Relaxed structures: CoSi3 on amorphous HfO2

The learned potential PET-MAD made the oxide and the electrode by melting and quenching. DFT then relaxed the atoms toward forces of 0.1 eV/Å.

A periodic stack of oxide and electrode (Co23Hf42O84Si68), relaxed in r2SCAN:
217
Lattice="10.5 0 0 0 10.5 0 0 0 27.0258" pbc="T T T"
O 8.68 3.174 0.109
Hf 3.693 5.79 0.084
Hf 5.215 0.22 0.322
O 1.034 2.268 0.822
O 6.763 9.262 0.859
Hf 6.684 7.117 0.964
O 10.422 7.842 1.111
O 8.782 0.873 1.532
O 0.402 4.787 1.494
O 5.315 5.766 1.529
O 3.157 4.332 1.575
O 2.904 6.93 1.629
O 1.589 9.973 1.731
O 4.361 9.565 1.778
Hf 10.094 9.754 1.879
O 5.8 1.219 2.089
O 8.307 6.567 2.209
Hf 1.649 3.335 2.458
Hf 10.266 6.345 2.521
Hf 2.822 8.742 2.733
O 6.28 7.746 2.93
Hf 6.507 9.725 2.921
Hf 3.998 5.502 3.041
O 8.59 9.024 3.184
Hf 8.768 1.999 3.324
O 2.641 1.79 3.396
O 10.239 0.412 3.606
Hf 4.652 1.793 3.609
O 10.466 3.169 3.591
O 0.96 7.664 3.571
O 4.969 3.842 3.756
O 2.239 4.763 4
O 3.923 7.311 4.038
O 7.508 0.685 4.172
O 7.681 3.466 4.245
Hf 7.825 7.187 4.243
O 4.938 10.358 4.223
O 9.36 5.705 4.303
O 2.21 9.678 4.568
Hf 1.204 1.073 4.959
O 6.309 6.14 5.203
O 6.988 8.941 5.179
Hf 8.921 10.046 5.247
O 9.591 1.893 5.436
O 9.459 8.075 5.442
O 5.479 1.991 5.492
Hf 9.381 3.983 5.474
Hf 1.025 8.247 5.526
Hf 6.033 3.997 5.571
Hf 4.446 7.046 5.901
O 2.098 2.549 5.953
Hf 2.222 4.521 6.022
Hf 5.889 10.489 6.046
O 4.254 5.005 6.14
O 0.31 10.138 6.098
O 2.412 6.881 6.169
O 0.348 4.751 6.487
O 4.646 8.921 6.689
O 7.785 4.274 6.811
O 7.836 0.172 6.944
Si 3.65 9.553 8.077
Si 5.157 3.066 8.331
Si 7.172 4.423 8.425
Si 8.152 0.831 8.476
Si 5.267 0.752 8.687
Si 10.455 1.253 8.742
Si 1.099 9.626 8.657
Si 0.087 7.481 8.821
Si 1.49 5.552 9.038
Si 3.164 3.831 9.322
Si 4.223 7.769 9.458
Si 6.189 6.29 9.745
Si 8.605 6.283 9.662
Si 6.986 2.434 9.82
Si 1.674 2.213 10.172
Co 7.033 0.13 10.317
Co 8.384 4.114 10.277
Co 4.555 9.928 10.312
Si 9.431 10.321 10.511
Si 0.062 4.47 10.55
Si 2.389 6.914 10.649
Si 6.381 8.52 10.642
Si 2.416 10.478 10.573
Co 0.649 8.743 10.776
Si 9.512 2.375 11.281
Si 9.589 7.309 11.516
Si 5.222 1.179 11.551
Si 3.292 4.355 11.657
Si 6.599 4.651 11.702
Si 4.146 8.256 11.996
Co 7.402 2.538 12.153
Co 1.083 3.274 12.163
Co 6.045 6.847 12.239
Si 7.941 0.163 12.449
Co 4.992 3.136 12.626
Co 5.883 9.694 12.606
Si 1.138 10.021 12.639
Co 3.408 10.334 12.616
Si 2.983 2.107 12.734
Co 3.11 6.338 12.743
Si 1.272 7.636 12.686
Si 10.38 5.398 12.896
Si 0.123 1.559 13.311
Si 8.101 6.921 13.331
Si 5.005 5.28 13.526
Si 6.212 1.359 13.835
Si 2.01 4.598 13.84
Si 8.341 3.615 13.865
Si 6.095 7.988 14.146
Co 8.551 1.383 14.238
Si 2.583 0.418 14.54
Si 8.769 9.453 14.494
Co 1.102 6.544 14.606
Si 4.757 9.91 14.587
Co 1.695 2.526 14.716
Co 9.128 5.473 14.724
Si 4.209 3.222 14.812
Si 0.628 8.983 14.874
Si 3.368 6.56 14.999
Co 7.779 7.699 15.607
Co 5.081 1.3 15.81
Si 10.201 1.768 15.757
Si 0.206 4.21 15.759
Co 4.987 5.134 15.807
Si 7.2 5.418 15.912
Co 4.836 7.978 15.987
Si 7.323 1.23 16.131
Si 9.988 7.13 16.103
Co 8.423 3.31 16.191
Co 2.447 4.561 16.184
Co 1.341 0.206 16.426
Si 3.008 1.893 16.517
Si 6.032 3.222 16.517
Si 2.708 8.652 16.6
Si 8.053 9.675 16.945
Si 4.847 9.993 17.14
Co 1.611 6.743 17.312
Si 3.899 6.363 17.425
Si 6.393 8.17 17.709
Si 10.178 9.899 17.837
Si 0.975 4.768 18.023
Si 9.655 3.203 18.146
Si 7.751 4.68 18.175
Si 2.712 3.242 18.316
Si 5.324 4.603 18.255
Si 2.774 10.222 18.396
Si 0.852 1.393 18.462
Si 10.412 7.67 18.537
Si 8.113 6.896 18.979
Si 2.324 7.982 19.19
Si 4.804 7.881 19.666
O 5.641 1.652 19.91
Hf 4.386 3.06 20.371
O 8.279 10.45 20.367
O 7.782 6.903 20.678
O 5.521 9.048 20.717
Hf 1.27 3.475 20.764
O 0.265 5.212 20.773
O 5.056 6.717 20.871
Hf 10.099 0.171 21.046
Hf 6.497 0.349 21.043
O 2.982 4.636 20.959
O 2.896 2.094 21.383
O 10.291 2.157 21.402
O 1.556 10.142 21.635
Hf 9.38 6.08 21.74
O 5.456 4.171 21.792
O 9.917 8.531 21.879
Hf 6.413 7.751 22.171
Hf 3.991 5.635 22.298
O 7.254 1.667 22.43
O 8.677 4.262 22.393
Hf 1.371 8.313 22.546
Hf 3.023 0.588 22.737
O 4.979 0.554 22.661
O 2.294 6.544 22.832
O 7.083 9.534 22.879
Hf 6.897 3.543 22.961
O 1.063 3.64 22.995
O 9.705 0.432 23.088
O 7.997 7.113 23.32
Hf 9.881 2.527 23.449
O 3.091 9.117 23.378
O 10.393 6.377 23.454
O 5.027 7.205 23.504
Hf 9.016 9.064 23.813
O 3.483 4.495 23.919
Hf 6.475 0.717 24.246
Hf 1.44 5.223 24.259
O 0.562 8.852 24.288
O 5.515 2.613 24.395
O 2.545 1.387 24.53
O 7.059 4.84 24.489
O 8.038 2.399 24.642
O 9.91 4.222 24.805
Hf 8.77 6.031 24.991
Hf 3.975 8.312 25.045
O 8.079 10.306 25.14
Hf 3.719 2.992 25.284
O 5.158 9.974 25.37
O 0.053 1.863 25.516
O 2.548 6.815 25.602
O 9.123 7.93 25.562
O 2.086 4.095 25.99
Hf 6.894 3.708 26.133
O 0.197 5.988 26.085
Hf 0.647 8.018 26.218
O 2.409 9.329 26.166
Hf 1.686 0.719 26.484
Hf 8.789 1.139 26.489
O 6.631 1.507 26.501
O 4.915 4.155 26.475
O 5.029 7.262 26.504
Hf 0.102 3.829 26.721
O 7.624 5.689 26.717
O 10.34 10.142 26.828
O 3.608 1.451 26.875

A periodic stack of oxide and electrode (Co23Hf42O84Si68), relaxed in r2SCAN:
217
Lattice="10.5 0 0 0 10.5 0 0 0 27.095" pbc="T T T"
Hf 2.579 0.139 0.059
Hf 7.31 0.126 0.097
O 6.15 9.036 0.131
O 9.586 7.169 0.203
O 0.519 1 0.308
Hf 5.259 3.075 0.343
O 4.469 1.074 0.578
O 7.035 2.035 0.635
O 8.84 9.475 0.789
O 0.897 5.338 0.943
Hf 2.531 6.691 1.313
O 3.557 8.59 1.322
O 7.138 6.928 1.654
O 9.603 3.224 1.781
Hf 5.422 8.164 1.818
O 3.955 3.092 1.889
O 6.178 4.155 1.884
O 4.404 6.219 1.958
Hf 9.725 8.131 2.13
O 2.32 0.501 2.174
Hf 0.129 1.353 2.216
O 1.255 7.886 2.195
O 5.973 10.082 2.443
Hf 7.646 2.913 2.536
Hf 4.311 1.117 2.684
Hf 0.215 4.681 2.72
O 9.357 6.178 2.721
O 8.636 1.1 2.884
O 0.055 9.942 2.896
O 2.267 5.29 2.985
Hf 4.212 4.619 3.223
O 1.021 2.774 3.404
O 6.256 1.795 3.568
Hf 7.452 6.329 3.69
O 8.344 8.488 3.69
Hf 1.784 9.253 3.739
O 8.239 4.29 3.934
O 5.849 7.828 3.872
Hf 7.332 10.469 4.029
O 3.671 10.192 4.2
O 3.725 2.451 4.293
O 5.707 5.284 4.447
O 0.427 7.54 4.399
O 2.975 7.747 4.767
O 0.491 4.905 5.032
Hf 1.868 3.212 5.189
O 3.243 4.845 5.362
O 8.477 6.496 5.433
Hf 4.739 8.524 5.386
O 0.755 9.717 5.442
O 5.852 10.322 5.455
Hf 9.549 8.341 5.558
O 8.758 10.266 5.571
O 9.914 2.652 5.696
Hf 1.704 6.421 5.66
Hf 4.079 1.016 5.891
O 2.056 1.343 5.854
Hf 8.883 4.391 5.883
Hf 10.468 0.864 6.338
O 7.019 4.093 6.43
Hf 5.205 4.839 6.463
O 4.526 2.831 6.777
O 5.083 7.058 6.763
O 3.77 9.704 6.849
O 0.362 7.493 6.991
Si 1.415 2.924 8.196
Si 3.825 3.069 8.344
Si 3.143 9.45 8.404
Si 2.274 5.544 8.451
Si 7.647 7.148 8.548
Si 1.116 7.934 8.469
Si 8.76 5.147 8.612
Si 5.271 7.07 8.571
Si 1.197 0.376 8.728
Si 9.155 0.713 8.697
Co 4.594 4.954 9.216
Si 6.718 4.048 9.259
Co 0.29 4.521 9.383
Si 8.554 9.04 9.374
Co 3.07 1.407 9.544
Si 7.072 1.699 9.462
Si 5.108 0.446 9.59
Si 10.121 2.528 9.931
Co 4.433 8.665 10.009
Co 0.177 9.263 10.028
Co 9.302 6.839 10.295
Co 1.39 6.663 10.361
Si 3.634 6.571 10.518
Si 6.532 9.206 10.632
Si 3.552 3.393 10.767
Si 2.263 8.582 11.015
Si 1.68 0.383 11.143
Si 9.097 4.669 11.054
Si 1.506 4.563 11.24
Si 5.554 5.159 11.343
Si 7.403 6.849 11.416
Co 6.436 0.854 11.567
Si 7.102 3.033 11.629
Si 4.136 1.184 11.719
Si 9.357 8.647 11.863
Si 10.42 1.557 11.998
Si 0.391 6.774 12.346
Si 4.755 8.213 12.364
Co 4.856 3.231 12.63
Si 8.41 0.447 12.657
Co 7.194 8.856 12.774
Co 3.016 9.901 12.767
Si 0.617 3.316 13.334
Si 2.979 4.289 13.321
Co 4.442 6.039 13.334
Si 9.345 5.323 13.46
Si 5.804 0.085 13.587
Si 1.087 8.79 13.562
Si 7.989 3.169 13.817
Si 7.021 6.551 13.76
Si 2.073 6.519 14.144
Si 5.963 4.334 14.325
Si 2.166 0.875 14.377
Si 4.011 2.393 14.622
Co 5.53 8.134 14.674
Si 3.312 8.604 14.69
Si 8.138 0.864 14.988
Co 6.147 2.031 14.99
Co 4.211 0.122 15.089
Co 2.001 3.172 15.107
Co 9.764 3.808 15.054
Si 7.589 8.883 15.112
Si 4.851 6.133 15.566
Si 0.485 10.447 15.691
Si 0.989 5.156 15.835
Co 1.187 8.275 15.807
Co 7.332 6.75 15.993
Si 9.439 7.766 16.248
Si 7.863 2.974 16.332
Co 9.59 1.49 16.547
Si 9.06 5.364 16.535
Si 3.462 4.22 16.575
Co 5.845 4.279 16.629
Si 2.655 10.064 16.728
Si 5.265 0.971 16.846
Si 1.251 1.98 17
Si 5.623 7.98 17.047
Si 8.771 10.045 17.209
Co 0.431 6.509 17.584
Si 2.535 7.706 17.573
Co 4.182 6.215 17.708
Si 4.598 2.74 18.146
Si 6.659 5.95 18.079
Si 0.202 8.698 18.112
Si 6.572 9.944 18.077
Si 9.345 2.709 18.405
Si 2.146 5.302 18.364
Si 6.808 3.561 18.59
Si 9.543 5.133 18.845
Si 2.382 3.007 18.878
O 6.585 10.253 19.749
Si 4.874 6.097 19.809
O 9.221 1.88 19.879
O 1.988 2.356 20.402
Hf 7.528 5.442 20.579
Hf 7.271 1.718 20.826
O 4.581 7.466 20.82
O 5.093 2.062 21.093
O 4.614 5.076 21.167
O 7.311 7.372 21.333
Hf 5.885 9.105 21.394
Hf 3.298 1.138 21.542
O 1.907 6.006 21.471
Hf 0.103 2.142 21.584
O 7.128 3.679 21.599
O 10.329 4.053 21.571
O 1.228 0.281 21.729
O 4.108 9.896 21.669
O 9.988 7.582 22.149
O 6.732 0.287 22.218
O 8.817 1.542 22.257
Hf 3.475 6.578 22.355
Hf 5.178 3.552 22.524
Hf 0.251 5.693 22.507
Hf 0.437 9.299 22.777
O 3.571 2.261 23.138
O 2.071 8.137 23.079
Hf 8.148 7.615 23.195
O 8.682 5.594 23.255
O 6.223 8.477 23.354
O 8.918 9.499 23.446
O 0.853 2.263 23.541
O 3.631 4.758 23.547
O 6.083 5.203 23.712
Hf 7.756 0.866 23.936
O 6.451 2.572 23.885
O 1.175 5.076 24.162
O 4.063 7.256 24.318
Hf 2.371 3.277 24.548
Hf 7.742 4.146 24.453
O 0.668 10.013 24.636
O 8.884 2.503 24.708
O 0.219 7.357 24.939
Hf 2.24 8.101 25.132
Hf 4.753 5.458 25.215
O 6.417 0.075 25.305
Hf 5.49 8.718 25.269
O 7.912 7.806 25.357
Hf 0.138 1.606 25.452
O 2.314 1.481 25.668
O 3.654 9.471 25.696
O 8.891 0.287 25.765
O 8.875 5.083 25.936
O 0.756 3.488 25.968
O 3.909 3.788 26.021
Hf 9.819 8.886 26.024
Hf 0.35 5.494 26.098
O 6.456 4.526 26.192
O 2.508 6.436 26.332
O 5.615 6.907 26.329
Hf 7.597 6.415 26.841
O 1.28 8.977 26.807

A periodic stack of oxide and electrode (Co23Hf42O84Si68), relaxed in r2SCAN:
217
Lattice="10.5 0 0 0 10.5 0 0 0 26.9696" pbc="T T T"
Hf 2.859 6.881 0.053
Hf 2.521 9.938 0.117
O 0.715 0.51 0.229
O 5.934 0.5 0.372
Hf 0.741 4.291 0.413
O 9.367 5.459 0.85
Hf 6.668 9.237 0.873
O 7.85 2.183 1.114
O 6.773 5.151 1.184
Hf 10.182 7.357 1.182
O 7.837 7.541 1.281
O 1.402 6.059 1.362
O 4.269 6.213 1.426
O 4.693 2.558 1.455
O 10.081 3.073 1.527
O 2.571 8.467 1.541
O 2.365 3.571 1.687
O 3.207 0.369 1.758
Hf 9.896 0.99 1.759
O 9.846 9.364 1.818
Hf 6.163 1.441 2.24
Hf 8.285 4.04 2.157
O 5.326 8.532 2.238
O 7.396 10.206 2.502
Hf 6.157 6.618 2.599
Hf 3.128 5.294 2.833
O 0.974 1.318 2.884
Hf 3.028 2.01 3.047
Hf 3.594 9.293 3.142
O 10.057 7.258 3.16
O 7.24 2.586 3.502
O 4.14 3.758 3.617
Hf 8.87 9.063 3.577
O 4.838 0.861 3.651
O 6.925 5.075 3.661
O 9.256 0.659 3.835
O 9.313 4.484 3.829
O 4.737 6.175 4.043
O 7.543 7.507 4.011
O 2.727 7.625 4.003
O 1.594 5.415 4.08
O 2.661 0.172 4.419
O 0.201 9.214 4.633
O 2.02 2.685 4.846
Hf 0.881 7.314 4.793
Hf 0.678 0.743 4.881
Hf 0.424 4.105 5.037
Hf 5.487 4.339 5.12
O 4.655 8.98 5.068
Hf 8.159 5.872 5.19
Hf 8.047 1.981 5.277
O 10.026 2.373 5.518
Hf 4.737 0.448 5.699
O 6.706 0.604 5.677
O 10.132 5.956 5.726
Hf 4.025 7.19 5.779
O 4.831 2.57 5.866
O 7.463 3.862 5.859
O 3.83 5.034 6.177
O 6.256 6.149 6.245
O 2.058 7.672 6.478
Hf 3.104 3.202 6.838
O 3.025 1.055 6.89
O 1.202 4.028 6.902
Si 8.378 8.423 7.249
Si 9.736 10.465 7.219
Si 6.836 6.685 7.815
Si 1.809 8.076 8.181
Co 6.282 8.868 8.212
Si 7.643 0.194 8.351
Si 0.725 4.074 8.515
Si 4.219 7.902 8.476
Si 2.719 0.783 8.565
Si 8.922 5.707 8.888
Co 0.756 10.154 8.958
Si 9.979 8.176 9.059
Si 4.939 10.366 9.126
Si 4.83 3.527 9.19
Co 0.688 6.261 9.152
Si 0.593 1.936 9.431
Si 5.144 5.933 9.43
Si 6.483 1.824 9.58
Co 2.718 2.912 9.551
Si 2.534 5.214 9.591
Si 7.761 3.798 9.762
Si 9.286 0.037 10.102
Si 6.272 8.671 10.493
Si 1.972 9.788 10.818
Co 9.519 6.591 11.044
Si 3.337 1.205 11.126
Co 3.938 4.644 11.126
Si 1.27 7.018 11.059
Co 5.551 0.419 11.289
Si 9.592 2.249 11.297
Si 6.162 4.672 11.394
Si 8.492 8.731 11.401
Co 5.376 6.804 11.541
Si 1.957 3.322 11.596
Co 8.3 4.086 11.946
Si 10.489 4.729 11.978
Si 7.307 1.657 12.07
Si 7.58 6.55 12.139
Si 4.5 8.985 12.233
Co 2.206 8.329 12.519
Si 3.436 6.354 12.655
Si 10.366 7.806 12.961
Co 6.056 3.24 13.149
Si 3.72 3.897 13.246
Si 4.686 1.214 13.26
Si 10.425 1.2 13.267
Co 2.49 1.861 13.279
Co 9.303 5.87 13.628
Si 5.942 7.59 13.597
Co 8.211 8.393 13.697
Si 1.723 10.19 13.702
Si 8.271 0.111 13.807
Co 5.957 9.962 13.924
Si 8.035 3.848 14.143
Si 1.009 5.224 14.273
Si 0.897 2.886 14.592
Si 2.925 7.74 14.718
Si 6.67 1.692 14.809
Co 3.2 5.45 14.838
Si 5.658 4.796 14.878
Co 4.513 2.794 15.053
Co 9.284 2.15 15.281
Si 9.179 7.282 15.407
Si 2.777 1.331 15.456
Co 5.223 6.888 15.621
Si 6.911 8.563 15.583
Si 4.55 9.283 15.708
Si 9.816 4.459 15.756
Co 7.748 5.334 15.9
Co 2.146 9.607 15.886
Si 0.18 0.434 16.017
Si 0.854 7.602 16.369
Si 3.007 3.787 16.548
Co 1.252 5.359 16.661
Co 1.145 2.495 16.833
Si 7.73 3.229 16.819
Si 5.47 2.475 17.089
Si 3.468 6.195 17.082
Si 6.153 5.887 17.419
Si 2.31 0.791 17.753
Si 9.59 2.138 17.763
Si 8.304 6.753 17.764
Si 7.53 8.996 17.809
Si 9.536 10.283 18.007
Si 1.294 9.2 18.108
Si 5.154 9.412 18.063
Si 4.614 4.314 18.308
Si 1.066 3.954 18.479
Si 10.483 6.028 18.463
Si 4.488 1.02 18.724
Si 3.312 7.981 18.697
O 4.268 4.075 19.968
O 0.473 6.51 20.093
O 3.464 7.511 20.348
O 6.218 6.066 20.688
O 0.537 9.874 20.76
O 6.558 2.428 20.921
O 1.172 2.632 20.93
O 9.149 4.398 20.985
Hf 4.565 2.309 21.146
Hf 0.627 4.491 21.151
Hf 4.142 5.765 21.309
O 8.693 8.261 21.318
O 5.755 9.298 21.286
Hf 7.278 4.455 21.432
Hf 0.144 8.065 21.369
O 3.21 0.661 21.764
Hf 0.691 1.01 21.815
Hf 6.889 7.705 21.768
Hf 3.83 9.149 21.752
O 9.266 1.186 22.236
O 2.453 5.135 22.231
O 5.183 4.312 22.377
Hf 7.348 1.403 22.586
O 1.897 8.594 22.571
O 4.661 7.214 22.652
O 7.695 5.861 22.851
O 5.187 1.671 23.036
O 7.467 3.238 23.248
O 10.373 7.136 23.244
O 0.262 4.349 23.26
O 1.536 1.574 23.602
O 6.83 8.324 23.682
O 4.261 9.591 23.724
Hf 3.489 0.959 24.02
Hf 9.352 5.534 24.151
Hf 5.875 4.13 24.324
O 7.275 0.438 24.372
Hf 2.053 4.741 24.389
O 10.059 9.741 24.432
O 3.718 3.453 24.513
Hf 1.146 8.282 24.453
Hf 4.981 7.859 24.627
O 2.661 6.776 24.744
Hf 8.226 9.116 24.942
O 2.005 10.056 25.018
Hf 0.428 1.179 25.309
O 7.855 4.717 25.32
O 5.542 5.914 25.253
O 8.905 7.202 25.524
O 9.223 2.03 25.614
O 0.4 5.306 25.573
O 5.808 2.88 25.893
O 1.472 2.889 25.99
O 3.564 1.115 26.055
O 6.494 8.138 26.099
Hf 7.368 1.532 26.163
O 3.918 8.501 26.294
O 2.839 4.889 26.454
Hf 7.344 6.211 26.525
O 1.057 8.071 26.577
Hf 3.734 2.998 26.713
O 8.246 10.12 26.68

A periodic stack of oxide and electrode (Co23Hf42O84Si68), relaxed in r2SCAN:
217
Lattice="10.5 0 0 0 10.5 0 0 0 26.6411" pbc="T T T"
O 9.068 8.376 0.105
O 4.98 0.516 0.227
Hf 5.55 4.482 0.167
Hf 3.397 1.97 0.315
Hf 3.34 7.127 0.396
Hf 7.289 7.252 0.565
O 1.405 1.477 0.778
O 9 6.055 0.762
O 7.222 10.053 1.012
O 3.094 9.124 1.218
O 1.519 6.607 1.266
O 5.339 7.749 1.321
O 9.808 3.067 1.384
Hf 6.973 1.679 1.482
O 5.037 2.872 1.523
O 3.986 5.397 1.465
O 6.639 5.502 1.738
O 0.638 9.498 1.675
Hf 5.024 9.743 1.777
Hf 9.144 9.498 1.964
Hf 8.613 4.669 2.081
O 3.372 1.035 2.317
O 2.208 3.471 2.445
O 7.907 7.911 2.522
O 8.678 0.784 2.715
O 7.519 3.087 2.736
O 5.91 0.808 2.961
O 10.387 4.892 3.038
Hf 1.881 5.591 3.012
Hf 2.132 10.071 2.984
Hf 0.429 2.712 3.12
Hf 5.108 5.859 3.151
O 3.386 7.057 3.346
Hf 4.019 2.836 3.356
O 0.815 0.885 3.749
O 4.326 9.548 3.737
O 5.628 4.065 3.947
O 8.157 5.429 4.007
O 9.63 9.118 4.023
O 3.426 4.739 4.232
O 5.786 7.204 4.508
Hf 7.78 7.742 4.508
O 9.326 2.735 4.572
O 0.944 6.628 4.565
Hf 8.877 0.621 4.739
Hf 7.336 3.532 4.829
O 1.116 3.852 4.819
O 2.052 9.056 4.795
O 4.134 1.728 4.947
O 7.3 9.647 4.896
Hf 5.525 0.323 4.987
Hf 3.821 7.996 5.108
Hf 9.995 5.19 5.215
O 7.127 1.605 5.358
Hf 0.324 8.409 5.635
O 9.236 7.124 5.775
Hf 2.539 4.469 6.139
O 4.842 9.345 6.348
O 9.927 10.268 6.295
O 8.281 4.518 6.401
O 3.437 6.481 6.35
O 0.729 5.374 6.911
Si 6.968 5.022 7.406
Si 1.717 2.086 7.569
Si 4.73 3.898 7.627
Si 0.2 0.235 7.779
Si 5.368 9.165 8.005
Si 3.614 6.076 8.125
Si 6.875 7.278 8.194
Si 1.189 6.173 8.353
Si 1.172 8.6 8.467
Si 6.037 0.824 8.804
Si 3.137 1.123 9.204
Si 3.313 9.266 9.243
Si 0.362 3.18 9.3
Si 6.83 3.724 9.317
Co 4.788 7.449 9.426
Si 9.387 1.352 9.51
Co 4.838 2.628 9.586
Si 8.571 7.967 9.744
Co 10.248 9.786 9.903
Si 2.852 3.869 10.013
Co 0.103 7.063 10.012
Co 7.395 1.778 10.391
Si 9.628 5.041 10.407
Si 6.435 6.383 10.459
Si 8.046 10.099 10.697
Si 3.772 5.983 10.767
Si 5.082 0.837 11.095
Si 0.988 1.04 11.126
Co 3.12 2.005 11.335
Co 7.392 4.494 11.276
Si 4.675 8.86 11.284
Si 1.358 5.816 11.393
Co 0.977 3.484 11.471
Si 4.901 3.875 11.581
Co 7.018 8.347 11.677
Si 0.559 8.524 11.68
Si 9 2.92 11.878
Si 7.755 6.401 12.438
Si 7.064 1.325 12.629
Co 10.046 6.543 12.56
Co 3.077 5.071 12.713
Si 2.628 8.862 12.909
Si 3.39 0.626 13.05
Co 5.581 10.179 13.01
Si 8.986 8.603 13.083
Si 10.297 0.288 13.233
Si 2.343 2.89 13.203
Si 6.418 3.409 13.418
Si 0.046 4.027 13.476
Co 8.369 4.636 13.664
Si 6.067 8.037 13.79
Si 1.373 6.246 13.948
Co 8.932 1.966 13.986
Si 4.027 6.818 14.009
Si 4.12 4.272 14.519
Si 7.964 0.027 14.677
Si 5.03 0.954 14.808
Si 9.487 6.428 14.76
Si 1.675 10.33 14.792
Co 1.806 4.114 15.022
Si 7.127 6.237 15.001
Co 2.932 1.722 15.101
Co 2.308 8.066 15.086
Si 7.858 3.311 15.427
Co 8.552 8.439 15.391
Si 10.424 2.706 15.616
Co 5.555 3.03 15.637
Co 6.083 9.593 15.561
Co 10.03 0.459 15.794
Si 0.22 8.66 15.903
Si 2.911 5.85 16.031
Co 5.203 5.664 16.083
Si 3.883 9.297 16.145
Co 0.683 6.268 16.215
Si 6.3 1.149 16.816
Si 2.674 3.121 16.931
Si 5.691 7.745 16.898
Si 6.887 4.611 17.126
Si 3.03 0.646 17.305
Si 10.343 4.438 17.382
Si 2.163 7.589 17.441
Si 7.585 8.966 17.395
Si 8.453 0.67 17.516
Si 9.413 7.217 17.513
Si 0.707 0.612 17.748
Si 4.768 3.877 17.792
Si 4.177 6.422 18.092
Si 0.47 8.778 18.473
Si 4.842 1.678 18.611
Si 8.516 5.276 18.638
Si 1.13 2.879 18.736
O 8.395 1.547 18.925
O 0.676 8.886 20.171
O 5.228 1.272 20.293
Hf 0.862 0.433 20.587
O 1.858 5.848 20.566
Hf 7.498 1.347 20.659
O 5.835 5.883 20.799
Hf 3.938 6.305 20.819
Hf 0.178 6.95 20.915
O 3.985 8.286 20.869
O 6.782 3.295 21
O 3.638 4.161 21.047
O 9.348 0.532 21.134
O 6.727 9.915 21.096
O 2.82 0.631 21.229
O 8.676 7.354 21.199
Hf 7.568 5.292 21.396
Hf 1.602 3.975 21.483
Hf 4.606 9.966 21.575
O 10.058 5.046 21.664
Hf 4.867 2.857 21.897
O 0.664 2.208 22.103
Hf 7.646 8.619 22.344
O 0.989 7.508 22.552
O 0.79 10.288 22.581
O 7.747 1.65 22.747
O 6.96 6.806 22.957
O 4.727 1.028 23.105
Hf 9.725 1.045 23.11
O 3.003 2.917 23.067
O 8.002 4.418 23.243
O 3.828 6.455 23.164
Hf 2.327 0.957 23.31
O 5.71 8.987 23.253
O 3.26 9.562 23.332
O 1.389 4.72 23.393
O 5.57 3.768 23.484
O 8.739 9.697 23.712
Hf 9.87 4.883 23.795
Hf 2.344 7.8 23.879
Hf 7.18 2.821 24.308
O 9.657 6.693 24.448
Hf 5.582 6.994 24.38
O 9.312 2.691 24.536
Hf 3.075 4.45 24.568
O 0.691 1.07 24.732
Hf 4.891 10.2 24.799
O 6.75 0.8 25.037
O 3.009 0.551 25.403
O 2.087 6.284 25.392
O 4.068 8.266 25.362
O 1.132 8.518 25.458
O 4.393 5.719 25.63
O 6.634 8.479 25.559
Hf 8.079 9.91 25.616
O 4.466 3.174 25.69
O 10.412 4.669 25.798
O 6.76 5.91 25.773
O 2.06 3.301 25.876
Hf 0.123 2.705 26.182
Hf 0.065 6.712 26.201
Hf 1.09 10.267 26.378
O 7.153 3.126 26.504
O 9.583 0.423 26.584
